Relaxed structures: YOI on PbI2

In the stack, the two sheets are strained by up to about 3% to share a cell.

The stack (I56O30Pb13Y30), relaxed in r2SCAN+rVV10:
129
Lattice="11.9188 0 0 -4.1186 19.5114 0 0 0 27.5879" pbc="T T F"
I 6.833 0.999 6.988
I 11.099 2.498 6.99
I 3.446 4.002 6.989
I 7.713 5.498 6.99
I 0.061 7.001 6.99
I 4.328 8.501 6.989
I 8.596 10.001 6.989
I 0.945 11.504 6.989
I 5.214 13.004 6.988
I -2.438 14.506 6.988
I 1.831 16.009 6.987
I 6.099 17.507 6.989
I -1.554 19.011 6.989
Pb -0.001 0.001 8.884
Pb 4.268 1.501 8.885
Pb 8.534 3.003 8.889
Pb 0.883 4.503 8.886
Pb 5.152 6.003 8.889
Pb 9.418 7.505 8.887
Pb 1.767 9.004 8.884
Pb 6.035 10.507 8.886
Pb -1.619 12.006 8.879
Pb 2.652 13.507 8.881
Pb 6.916 15.009 8.882
Pb -0.734 16.509 8.878
Pb 3.533 18.011 8.885
I 0.083 14.014 10.747
I 9.362 0.499 10.793
I 1.714 2.002 10.778
I 5.974 3.509 10.798
I 10.239 5 10.794
I 2.581 6.511 10.784
I 6.849 8.007 10.798
I -0.81 9.502 10.769
I 3.461 11.02 10.776
I 7.732 12.5 10.777
I 4.355 15.517 10.782
I -3.29 17.002 10.763
I 0.979 18.523 10.771
I 0.283 2.123 14.612
I 4.265 2.116 14.596
I 8.238 2.126 14.601
I 0.268 6.026 14.598
I 4.248 6.019 14.605
I 8.212 6.024 14.597
I 0.251 9.931 14.622
I 4.218 9.914 14.616
I 8.188 9.93 14.594
I 0.21 13.824 14.645
I 4.18 13.818 14.603
I 8.158 13.841 14.612
I 0.168 17.719 14.621
I 4.148 17.732 14.595
I 8.117 17.741 14.63
Y 2.296 0.17 16.512
Y 6.27 0.171 16.51
Y 10.242 0.171 16.511
Y 2.268 4.073 16.51
Y 6.241 4.073 16.509
Y 10.213 4.072 16.509
Y 2.239 7.975 16.511
Y 6.211 7.974 16.509
Y 10.184 7.973 16.51
Y -1.764 11.877 16.514
Y 2.209 11.877 16.514
Y 6.182 11.876 16.511
Y -1.793 15.779 16.515
Y 2.18 15.779 16.513
Y 6.153 15.779 16.512
O 0.31 0.171 17.583
O 4.283 0.17 17.58
O 8.255 0.17 17.582
O 2.282 2.123 17.603
O 6.254 2.121 17.602
O 10.226 2.122 17.605
O 0.28 4.073 17.581
O 4.254 4.072 17.582
O 8.227 4.073 17.582
O 2.253 6.023 17.602
O 6.226 6.023 17.604
O 10.199 6.024 17.604
O 0.251 7.974 17.582
O 4.226 7.974 17.583
O 8.198 7.974 17.58
O -1.75 9.925 17.602
O 2.225 9.925 17.605
O 6.198 9.926 17.604
O 0.222 11.876 17.587
O 4.196 11.877 17.582
O 8.167 11.877 17.581
O -1.78 13.827 17.607
O 2.196 13.828 17.607
O 6.167 13.828 17.604
O 0.194 15.78 17.586
O 4.166 15.778 17.58
O 8.139 15.779 17.584
O -1.808 17.731 17.607
O 2.166 17.731 17.602
O 6.137 17.73 17.603
Y 0.295 2.122 18.675
Y 4.268 2.121 18.675
Y 8.241 2.121 18.675
Y 0.266 6.023 18.675
Y 4.24 6.023 18.675
Y 8.212 6.024 18.675
Y 0.237 9.925 18.675
Y 4.211 9.925 18.675
Y 8.183 9.925 18.675
Y 0.208 13.828 18.676
Y 4.181 13.828 18.676
Y 8.154 13.828 18.676
Y 0.179 17.731 18.675
Y 4.152 17.73 18.675
Y 8.124 17.731 18.675
I 2.297 0.17 20.577
I 6.269 0.17 20.577
I 10.243 0.17 20.577
I 2.267 4.072 20.577
I 6.24 4.072 20.578
I 10.213 4.073 20.577
I 2.238 7.975 20.577
I 6.211 7.974 20.577
I 10.184 7.974 20.577
I -1.764 11.876 20.577
I 2.209 11.877 20.578
I 6.182 11.877 20.577
I -1.793 15.779 20.578
I 2.18 15.779 20.578
I 6.153 15.779 20.577
